Relaxed surfaces of Ti3B4Hg2 (P-3m1)

Miller indices refer to the conventional cell with roughly a = 3.0 Å, c = 13.6 Å. A slab's termination, or an adsorbate's site, needn't be the most stable one. Unless it was free, the lattice is the bulk crystal's, which may come from another functional.

A (0001) slab (4 B, 2 Hg and 3 Ti atoms), relaxed in r2SCAN+rVV10:
9
Lattice="3.062 0 0 -1.531 2.6518 0 0 0 25.5427" pbc="T T F"
Hg 1.531 0.884 7.301
Ti 0 0 9.64
B 1.531 0.884 11.163
B 0 1.768 11.151
Ti 0 0 12.771
B 1.531 0.884 14.392
B 0 1.768 14.38
Ti 0 0 15.903
Hg 0 1.768 18.242

A (01-13) slab (20 B, 10 Hg and 15 Ti atoms), relaxed in r2SCAN+rVV10:
45
Lattice="3.062 0 0 -1.531 15.5778 0 0 0 25.2068" pbc="T T F"
Hg 1.531 6.299 7.272
Ti 0 8.863 7.439
B 1.531 10.411 7.604
Hg 0 3.59 7.908
B 0 14.506 8.138
B 0 10.98 8.192
Ti 1.531 12.805 8.217
Ti 1.531 1.207 8.72
B 1.531 15.054 8.674
Ti 1.531 10.1 9.808
B 0 11.854 9.761
Hg 0 7.594 9.947
B 0 0.397 10.247
Hg 1.531 5.016 10.353
Ti 0 14.157 10.436
B 1.531 12.335 10.505
Ti 0 2.625 10.866
B 1.531 0.886 10.978
B 1.531 13.244 12.022
Ti 0 11.512 12.077
Hg 1.531 9.082 12.445
B 1.531 1.843 12.459
Ti 0 0 12.603
B 0 13.735 12.748
Hg 0 6.496 12.762
Ti 1.531 4.066 13.13
B 0 2.334 13.185
B 0 14.692 14.228
Ti 1.531 12.953 14.341
B 0 3.242 14.702
Ti 1.531 1.421 14.771
Hg 0 10.562 14.854
B 1.531 15.181 14.96
Hg 1.531 7.984 15.26
B 1.531 3.724 15.446
Ti 0 5.478 15.399
B 0 0.524 16.533
Ti 0 14.371 16.487
Ti 0 2.773 16.99
B 1.531 4.597 17.015
B 1.531 1.072 17.069
Hg 1.531 11.988 17.299
B 0 5.167 17.603
Ti 1.531 6.714 17.767
Hg 0 9.279 17.934

A (11-20) slab (28 B, 14 Hg and 21 Ti atoms), relaxed in r2SCAN+rVV10:
63
Lattice="5.3036 0 0 0 13.3933 0 0 0 23.8861" pbc="T T F"
Hg 1.768 5.321 7.092
Hg 3.535 8.073 7.092
Ti 0.005 2.921 7.301
Ti 5.299 10.472 7.301
Ti 0 0 7.419
B 1.785 1.579 7.41
B 3.524 1.601 7.4
B 1.78 11.792 7.4
B 3.519 11.814 7.41
Hg 4.447 5.4 8.592
Hg 0.856 7.993 8.592
Ti 2.648 3.111 8.826
Ti 2.656 10.282 8.826
Ti 2.652 0 8.875
B 0.883 1.603 8.903
B 4.422 1.59 8.902
B 0.882 11.803 8.902
B 4.421 11.79 8.903
Hg 1.763 5.469 10.332
Hg 3.54 7.924 10.332
Ti 0 0 10.438
B 1.769 1.624 10.42
B 3.537 1.64 10.42
Ti 0.01 3.129 10.406
Ti 5.294 10.264 10.406
B 1.767 11.753 10.42
B 3.535 11.77 10.42
Ti 2.652 0 11.943
B 0.886 1.637 11.943
B 4.416 1.628 11.943
Ti 2.652 3.148 11.943
Hg 4.427 5.435 11.943
Hg 0.876 7.958 11.943
Ti 2.651 10.245 11.943
B 0.887 11.765 11.943
B 4.417 11.757 11.943
Ti 0 0 13.448
B 1.769 1.624 13.466
B 3.537 1.64 13.466
Ti 0.01 3.129 13.48
Ti 5.294 10.264 13.48
B 1.767 11.753 13.466
B 3.535 11.77 13.466
Hg 1.763 5.469 13.554
Hg 3.54 7.924 13.554
Ti 2.652 0 15.011
B 0.883 1.603 14.983
B 4.422 1.59 14.984
B 0.882 11.803 14.984
B 4.421 11.79 14.983
Ti 2.648 3.111 15.06
Ti 2.656 10.282 15.06
Hg 4.447 5.4 15.294
Hg 0.856 7.993 15.294
Ti 0 0 16.467
B 1.785 1.579 16.476
B 3.524 1.601 16.486
B 1.78 11.792 16.486
B 3.519 11.814 16.476
Ti 0.005 2.921 16.586
Ti 5.299 10.472 16.586
Hg 1.768 5.321 16.794
Hg 3.535 8.073 16.794

A (11-21) slab (28 B, 14 Hg and 21 Ti atoms), relaxed in r2SCAN+rVV10 with the first 25 atoms held:
63
Lattice="5.3036 0 0 2.6518 13.4805 0 0 0 25.0581" pbc="T T F"
Ti 2.652 9.684 10.653
B 4.42 11.177 10.824
B 6.188 11.193 10.826
Ti 2.652 12.785 11.008
B 1.768 0.896 11.19
B 3.536 0.912 11.192
Ti 5.304 2.406 11.362
Hg 1.768 4.691 11.624
Hg 3.536 7.225 11.913
Ti 5.304 9.51 12.175
B 3.536 11.019 12.347
B 7.071 11.003 12.345
Ti 5.304 12.611 12.529
B 0.884 0.738 12.713
B 4.42 0.722 12.711
Ti 2.652 2.232 12.884
Hg 4.42 4.517 13.145
Hg 6.188 7.051 13.434
Ti 2.652 9.336 13.696
B 4.42 10.829 13.866
B 6.188 10.845 13.868
Ti 2.652 12.437 14.05
B 1.768 0.549 14.232
B 3.536 0.564 14.234
Ti 5.304 2.058 14.405
Hg 6.299 7.791 7.194
Ti 2.666 10.195 7.609
B 4.437 11.511 7.827
B 6.175 11.516 7.833
Ti 2.655 13.114 8.023
Hg 1.788 4.91 8.136
B 1.786 1.217 8.194
B 3.525 1.238 8.187
Ti 5.312 2.557 8.237
Hg 3.617 7.563 8.636
Ti 5.315 9.87 9.114
B 3.537 11.372 9.32
B 7.077 11.36 9.32
Ti 5.306 12.954 9.459
B 0.883 1.065 9.681
B 4.423 1.054 9.677
Hg 4.451 4.897 9.734
Ti 2.651 2.568 9.786
Hg 6.22 7.371 10.361
Hg 1.735 4.371 14.697
Hg 3.504 6.844 15.324
Ti 5.305 9.173 15.272
B 3.533 10.688 15.382
B 7.073 10.677 15.377
Ti 5.301 12.268 15.599
B 0.878 0.381 15.738
B 4.418 0.369 15.738
Ti 2.641 1.872 15.944
Hg 4.338 4.178 16.422
Ti 2.643 9.185 16.821
Hg 6.167 6.832 16.922
B 4.43 10.504 16.871
B 6.169 10.525 16.864
Ti 2.648 12.109 17.035
B 1.781 0.226 17.225
B 3.518 0.231 17.231
Ti 5.289 1.547 17.449
Hg 1.657 3.951 17.864

A (10-13) slab (20 B, 10 Hg and 15 Ti atoms), relaxed in r2SCAN+rVV10 with the first 18 atoms held:
45
Lattice="3.062 0 0 1.531 15.5778 0 0 0 25.7701" pbc="T T F"
B 3.062 8.318 10.812
Ti 1.531 10.161 10.879
B 3.062 12.004 10.945
Ti 3.062 6.123 11.565
B 1.531 7.881 11.58
Hg 3.062 3.243 11.91
Hg 3.062 0.147 12.127
B 3.062 11.087 12.457
Ti 1.531 12.844 12.473
B 1.531 6.964 13.092
Ti 3.062 8.807 13.158
B 1.531 10.649 13.225
Ti 1.531 4.769 13.844
B 3.062 6.526 13.86
Hg 1.531 1.889 14.19
Hg 3.062 14.371 14.407
B 1.531 9.733 14.737
Ti 3.062 11.49 14.752
Hg 3.062 2.708 6.958
Hg 3.062 5.889 7.303
Ti 1.531 15.401 7.875
B 3.062 13.838 7.987
B 1.531 9.753 8.621
B 1.531 13.301 8.594
Ti 3.062 11.465 8.662
B 3.062 9.227 9.191
Ti 1.531 7.499 9.273
Hg 1.531 4.539 9.629
Hg 1.531 1.556 9.661
B 1.531 12.436 10.162
Ti 3.062 14.21 10.215
B 3.062 5.643 15.377
Ti 1.531 7.469 15.394
B 3.062 9.295 15.487
Ti 3.062 3.423 16.097
B 1.531 5.212 16.144
Hg 3.062 0.347 16.821
Hg 1.531 12.98 16.803
Ti 1.531 10.135 16.947
B 3.062 8.437 17.131
Ti 3.062 6.189 17.637
B 1.531 4.379 17.721
B 1.531 7.911 17.676
Ti 1.531 2.27 18.323
B 3.062 3.833 18.324

A (11-23) slab (32 B, 16 Hg and 24 Ti atoms), relaxed in r2SCAN+rVV10 with the first 30 atoms held:
72
Lattice="5.3036 0 0 2.6518 14.159 0 0 0 28.3548" pbc="T T F"
Hg 3.536 5.554 11.695
Ti 2.652 11.179 12.005
Hg 4.42 2.645 12.315
Ti 5.304 7.73 12.441
B 4.42 12.695 12.525
B 6.188 12.71 12.53
B 1.768 9.152 12.928
B 3.536 9.167 12.934
Ti 2.652 14.132 13.018
Hg 6.188 5.058 13.143
Ti 5.304 10.682 13.453
Hg 1.768 2.148 13.764
Ti 2.652 7.233 13.889
B 3.536 12.213 13.978
B 7.071 12.198 13.973
B 4.42 8.655 14.377
B 6.188 8.67 14.382
Ti 5.304 13.635 14.466
Hg 3.536 4.561 14.591
Ti 2.652 10.186 14.902
Hg 4.42 1.652 15.212
Ti 5.304 6.737 15.337
B 4.42 11.701 15.421
B 6.188 11.717 15.426
B 1.768 8.158 15.825
B 3.536 8.174 15.83
Ti 2.652 13.138 15.914
Hg 0.884 4.064 16.039
Ti 5.304 9.689 16.35
Hg 1.768 1.155 16.66
Hg 6.269 7.386 7.122
Ti 2.667 9.445 8.121
B 4.444 10.633 8.635
B 6.179 10.644 8.64
Hg 3.575 6.679 8.692
Ti 2.655 12.165 9.169
Ti 5.331 8.753 9.54
B 4.433 13.656 9.673
B 6.178 13.684 9.671
Ti 5.32 0.81 10.037
Hg 6.238 5.97 10.143
B 3.54 10.169 10.061
B 7.08 10.164 10.06
Hg 1.733 3.132 10.454
Ti 5.307 11.684 10.538
Ti 2.635 8.216 11.008
B 3.534 13.188 11.097
B 7.072 13.179 11.088
Ti 2.641 0.48 11.506
B 4.419 9.643 11.486
B 6.189 9.657 11.49
Ti 2.663 6.229 16.848
B 3.537 11.226 16.869
B 7.07 11.211 16.865
B 4.421 7.68 17.258
B 6.187 7.69 17.267
Ti 5.32 12.652 17.347
Ti 2.648 9.185 17.816
Hg 3.571 3.577 17.901
Hg 4.369 0.739 18.211
Ti 5.288 5.899 18.318
B 4.415 10.7 18.293
B 6.179 10.704 18.295
B 1.777 7.184 18.684
B 3.522 7.212 18.682
Ti 2.625 12.115 18.815
Ti 5.301 8.703 19.186
Hg 1.729 0.03 19.663
B 3.511 10.235 19.72
B 7.08 10.224 19.714
Ti 5.288 11.424 20.233
Hg 6.99 13.482 21.233

A (11-24) slab (32 B, 16 Hg and 24 Ti atoms), relaxed in r2SCAN+rVV10 with the first 40 atoms held:
72
Lattice="5.3036 0 0 0 14.727 0 0 0 28.9553" pbc="T T F"
B 0.884 8.813 11.723
B 4.42 8.799 11.716
B 1.768 12.364 11.663
B 3.536 12.379 11.67
Hg 4.42 1.747 11.859
Ti 0 13.746 12.295
Ti 2.652 10.27 12.389
Ti 0 6.795 12.484
Hg 0.884 4.067 12.919
B 1.768 8.162 13.109
B 3.536 8.177 13.115
B 0.884 11.742 13.062
B 4.42 11.728 13.055
Hg 1.768 1.11 13.251
Ti 2.652 13.109 13.687
Ti 0 9.634 13.781
Ti 2.652 6.159 13.876
Hg 3.536 3.43 14.312
B 1.768 11.091 14.448
B 0.884 7.54 14.508
B 4.42 7.525 14.501
B 3.536 11.105 14.454
Hg 4.42 0.474 14.644
Ti 0 12.472 15.079
Ti 2.652 8.997 15.174
Ti 0 5.522 15.268
Hg 0.884 2.793 15.704
B 0.884 10.469 15.847
B 4.42 10.454 15.84
B 1.768 6.889 15.893
B 3.536 6.903 15.9
Hg 1.768 14.564 16.036
Ti 2.652 11.836 16.472
Ti 0 8.36 16.566
Ti 2.652 4.885 16.661
Hg 3.536 2.157 17.097
B 1.768 9.818 17.232
B 3.536 9.832 17.239
B 0.884 6.267 17.292
B 4.42 6.252 17.286
Hg 0.934 7.039 7.146
Ti 2.677 8.962 8.349
Hg 3.547 6.163 8.629
B 0.88 10.101 8.991
B 4.445 10.098 8.986
Ti 0.019 8.138 9.681
Ti 2.657 11.558 9.665
Hg 0.959 5.351 10.091
B 0.873 13.029 10.329
B 4.443 13.006 10.326
B 1.779 9.469 10.353
B 3.541 9.479 10.356
Ti 2.676 14.264 10.828
Ti 0.006 10.936 10.981
Ti 2.649 7.433 11.091
Hg 3.587 4.642 11.374
Hg 4.368 13.989 17.581
Ti 0.003 11.198 17.864
Ti 2.646 7.695 17.974
Ti 5.279 4.367 18.128
B 1.779 5.602 18.627
B 3.512 5.625 18.629
B 0.873 9.162 18.603
B 4.414 9.152 18.599
Hg 1.693 13.28 18.865
Ti 5.298 7.073 19.291
Ti 2.633 10.493 19.275
B 1.772 8.53 19.964
B 3.51 8.533 19.969
Hg 4.408 12.468 20.327
Ti 5.279 9.669 20.607
Hg 1.718 11.592 21.809

A (11-22) slab (28 B, 14 Hg and 21 Ti atoms), relaxed in r2SCAN+rVV10 with the first 25 atoms held:
63
Lattice="5.3036 0 0 0 13.7389 0 0 0 26.0716" pbc="T T F"
B 0.884 10.471 11.186
B 4.42 10.455 11.183
Hg 1.768 3.92 11.259
Ti 2.652 12.033 11.543
Hg 3.536 6.407 11.828
B 0.884 13.61 11.904
B 4.42 13.595 11.9
Ti 2.652 1.337 12.239
Ti 0 8.649 12.34
B 1.768 10.114 12.675
B 3.536 10.13 12.679
Hg 4.42 3.579 12.752
Ti 0 11.692 13.036
Hg 0.884 6.065 13.32
B 1.768 13.254 13.393
B 3.536 13.269 13.396
Ti 0 0.995 13.731
Ti 2.652 8.308 13.833
Hg 1.768 3.238 14.244
B 0.884 9.788 14.171
B 4.42 9.773 14.168
Ti 2.652 11.35 14.528
Hg 3.536 5.724 14.813
B 0.884 12.928 14.889
B 4.42 12.912 14.885
Hg 0.992 7.695 7.107
Ti 2.68 9.86 7.875
B 4.444 11.12 8.243
B 0.874 11.125 8.253
Ti 2.654 12.703 8.616
Hg 3.612 7.09 8.676
B 0.871 0.54 8.959
B 4.431 0.513 8.962
Ti 2.665 1.856 9.184
Hg 4.351 4.243 9.373
Ti 0.008 9.336 9.351
B 1.775 10.806 9.71
B 3.539 10.822 9.713
Ti 0.004 12.375 10.023
Hg 0.952 6.67 10.234
B 1.768 0.184 10.417
B 3.532 0.194 10.424
Ti 5.291 1.683 10.686
Ti 2.649 8.989 10.859
Ti 2.654 0.655 15.212
Ti 0.013 7.962 15.385
B 1.771 9.451 15.647
B 3.536 9.46 15.655
Hg 4.352 2.975 15.838
Ti 5.299 11.008 16.049
B 1.765 12.561 16.359
B 3.528 12.578 16.362
Ti 5.296 0.308 16.721
Hg 0.953 5.401 16.698
Ti 2.639 7.788 16.887
B 0.872 9.131 17.11
B 4.432 9.104 17.112
Hg 1.692 2.554 17.395
Ti 2.649 10.68 17.456
B 0.86 12.263 17.828
B 4.429 12.258 17.819
Ti 2.623 13.524 18.197
Hg 4.312 1.949 18.964

A (11-26) slab (36 B, 18 Hg and 27 Ti atoms), relaxed in r2SCAN+rVV10 with the first 53 atoms held:
81
Lattice="5.3036 0 0 0 16.2408 0 0 0 30.9334" pbc="T T F"
Ti 0 9.313 11.679
B 0.884 7.126 12.035
B 4.42 7.113 12.026
Ti 2.652 12.753 12.182
Hg 0.884 2.244 12.4
Ti 0 5.007 12.439
B 1.768 10.634 12.585
B 3.536 10.648 12.594
Ti 2.652 8.447 12.942
B 1.768 6.247 13.289
B 3.536 6.26 13.298
Ti 0 11.887 13.444
Hg 4.42 14.65 13.483
Hg 3.536 1.378 13.663
Ti 2.652 4.141 13.701
B 4.42 9.768 13.848
B 0.884 9.782 13.857
Ti 0 7.581 14.204
B 0.884 5.394 14.56
B 4.42 5.381 14.551
Ti 2.652 11.021 14.707
Hg 1.768 13.784 14.745
Hg 0.884 0.512 14.925
Ti 0 3.275 14.964
B 1.768 8.903 15.11
B 3.536 8.916 15.119
Ti 2.652 6.715 15.467
B 1.768 4.515 15.814
B 3.536 4.528 15.823
Ti 0 10.155 15.97
Hg 4.42 12.918 16.008
Ti 2.652 2.409 16.226
Hg 3.536 15.887 16.188
B 0.884 8.05 16.382
B 4.42 8.037 16.373
Ti 0 5.849 16.729
B 4.42 3.649 17.077
B 0.884 3.662 17.086
Ti 2.652 9.289 17.232
Hg 1.768 12.052 17.271
Ti 0 1.543 17.489
Hg 0.884 15.021 17.451
B 1.768 7.171 17.636
B 3.536 7.184 17.645
Ti 2.652 4.983 17.992
B 1.768 2.783 18.339
B 3.536 2.796 18.348
Ti 0 8.423 18.495
Hg 4.42 11.186 18.533
Ti 2.652 0.677 18.752
B 0.884 6.318 18.907
B 4.42 6.305 18.898
Ti 0 4.117 19.254
Hg 0.934 6.15 7.239
Hg 3.536 5.037 8.555
Ti 2.67 7.863 8.735
B 0.878 8.874 9.571
B 4.443 8.867 9.565
Hg 0.938 3.981 9.87
Ti 0.021 6.819 9.906
Ti 2.654 10.208 10.49
B 1.777 8.019 10.799
B 3.539 8.024 10.803
Hg 3.569 3.11 11.066
Ti 2.639 5.895 11.174
B 0.872 11.541 11.402
B 4.435 11.521 11.402
B 0.869 1.91 19.531
B 4.432 1.89 19.531
Ti 2.665 7.535 19.759
Hg 1.734 10.32 19.868
B 1.765 5.406 20.13
B 3.526 5.412 20.134
Ti 2.65 3.222 20.443
Ti 5.283 6.612 21.028
Hg 4.366 9.45 21.063
B 0.861 4.564 21.368
B 4.426 4.556 21.363
Ti 2.634 5.567 22.198
Hg 1.768 8.394 22.378
Hg 4.369 7.281 23.695

A (11-25) slab (32 B, 16 Hg and 24 Ti atoms), relaxed in r2SCAN+rVV10 with the first 40 atoms held:
72
Lattice="5.3036 0 0 2.6518 15.4266 0 0 0 29.3849" pbc="T T F"
B 4.42 7.944 11.896
B 6.188 7.958 11.904
B 3.536 11.514 12.172
B 7.071 11.5 12.164
Ti 5.304 5.879 12.479
Hg 1.768 0.148 12.73
Hg 0.884 3.123 12.667
Ti 2.652 9.349 12.699
Ti 5.304 12.818 12.918
B 1.768 7.184 13.225
B 3.536 7.198 13.233
B 4.42 10.74 13.494
B 6.188 10.754 13.502
Ti 2.652 5.119 13.808
Hg 3.536 2.363 13.996
Ti 5.304 8.589 14.028
Hg 7.071 14.815 14.06
Ti 2.652 12.059 14.247
B 4.42 6.424 14.554
B 6.188 6.438 14.562
B 1.768 9.98 14.823
B 3.536 9.994 14.831
Ti 5.304 4.36 15.137
Hg 0.884 1.603 15.325
Ti 2.652 7.829 15.357
Hg 4.42 14.056 15.389
Ti 5.304 11.299 15.577
B 1.768 5.665 15.883
B 3.536 5.679 15.891
B 4.42 9.22 16.152
B 6.188 9.234 16.16
Ti 2.652 3.6 16.467
Hg 3.536 0.843 16.655
Ti 5.304 7.07 16.686
Hg 7.071 13.296 16.718
Ti 2.652 10.539 16.906
B 0.884 4.919 17.22
B 4.42 4.905 17.212
B 1.768 8.461 17.481
B 3.536 8.475 17.489
Hg 6.228 6.601 7.196
Hg 3.533 5.596 8.595
Ti 2.674 8.416 8.557
B 4.444 9.487 9.297
B 6.182 9.49 9.3
Ti 5.323 7.475 9.808
Hg 0.939 4.647 9.99
Ti 2.656 10.878 10.102
B 1.778 8.74 10.599
B 3.541 8.746 10.603
B 4.444 12.257 10.893
B 6.176 12.279 10.896
Ti 2.639 6.654 11.143
Hg 3.576 3.882 11.236
Ti 5.309 10.14 11.358
Ti 2.676 13.466 11.498
Ti 5.279 2.953 17.887
Ti 2.646 6.279 18.027
Hg 4.379 12.536 18.149
Ti 5.316 9.764 18.242
B 1.78 4.139 18.489
B 3.511 4.161 18.492
B 4.414 7.672 18.782
B 6.178 7.678 18.786
Ti 5.3 5.54 19.283
Hg 7.017 11.771 19.395
Ti 2.632 8.944 19.577
B 1.773 6.928 20.085
B 3.511 6.931 20.088
Ti 5.281 8.003 20.828
Hg 4.423 10.822 20.79
Hg 1.727 9.818 22.189

A (12-33) slab (44 B, 22 Hg and 33 Ti atoms), relaxed in r2SCAN+rVV10:
99
Lattice="8.1014 0 0 -0.5787 13.7267 0 0 0 25.0744" pbc="T T F"
Hg 6.337 7.921 7.154
Ti 0.031 10.253 7.36
B 1.811 11.486 7.514
Hg 4.536 5.071 7.606
B 7.599 1.091 7.819
B 3.468 11.654 7.764
Ti 5.2 13.244 7.8
B 1.136 1.234 7.997
Ti 2.858 2.655 7.973
Hg 3.416 7.938 8.013
Hg 1.616 5.276 8.29
Ti 5.233 10.304 8.305
B 6.945 11.737 8.42
B 4.617 1.34 8.63
B 0.592 11.872 8.693
Ti 2.338 13.476 8.684
B 6.345 1.502 8.846
Ti 0.033 2.969 8.925
Hg 0.612 8.039 9.085
Ti 2.327 10.421 9.349
Hg 6.92 5.559 9.398
B 4.064 11.982 9.37
B 1.74 1.592 9.604
B 5.796 12.054 9.679
Ti -0.574 13.685 9.672
Ti 5.167 3.241 9.84
B 3.477 1.672 9.913
Ti 7.534 10.628 10.322
B 1.165 12.184 10.329
Hg 5.759 8.292 10.359
B 6.935 1.859 10.541
Ti 5.219 0.199 10.619
Hg 4.033 5.817 10.646
B 2.9 12.274 10.652
Ti 2.324 3.478 10.821
B 0.569 1.935 10.875
Ti 4.627 10.851 11.326
B 6.371 12.395 11.313
Hg 2.881 8.506 11.368
B 4.047 2.085 11.52
Hg 1.131 6.032 11.501
Ti 2.317 0.424 11.591
B 0.005 12.493 11.621
B 5.784 2.179 11.826
Ti 7.521 3.727 11.81
Ti 1.739 11.093 12.305
B 3.476 12.639 12.274
Hg -0.009 8.751 12.409
Ti 7.523 0.659 12.537
B 1.152 2.32 12.486
B 5.214 12.724 12.588
Hg 6.374 6.293 12.665
B 2.889 2.405 12.801
Ti 4.626 3.951 12.77
B 0.581 12.865 13.249
Ti 6.946 11.317 13.264
Ti 4.627 0.893 13.484
B 6.36 2.551 13.454
Hg 5.234 9.012 13.573
B 2.318 12.959 13.555
Ti 1.739 4.193 13.749
Hg 3.484 6.538 13.707
B -0.006 2.649 13.762
B 5.796 13.109 14.2
Ti 4.042 11.566 14.253
B 3.465 2.77 14.422
Hg 2.332 9.227 14.428
Ti 1.725 1.118 14.456
B 7.532 13.185 14.533
B 5.201 2.86 14.745
Hg 0.607 6.752 14.716
Ti 6.932 4.416 14.752
Ti 1.199 11.803 15.234
B 2.889 13.372 15.161
Ti 6.939 1.359 15.402
B 0.569 2.99 15.395
B 4.625 13.452 15.47
B 2.301 3.062 15.705
Ti 4.038 4.623 15.726
Hg 7.547 9.485 15.677
Hg 5.754 7.005 15.989
Ti 6.332 12.075 16.15
B 0.021 13.542 16.228
Ti 4.027 1.568 16.39
B 5.774 3.172 16.382
B 1.748 13.704 16.444
B 7.522 3.307 16.655
Ti 1.133 4.74 16.77
Hg 4.749 9.768 16.784
B 5.808 0.083 17.077
Hg 2.95 7.106 17.061
Ti 3.507 12.389 17.102
B 7.446 0.226 17.255
Ti 1.165 1.8 17.275
B 2.898 3.39 17.31
Hg 1.83 9.973 17.468
B 4.554 3.558 17.56
Ti 6.335 4.791 17.715
Hg 0.028 7.123 17.92
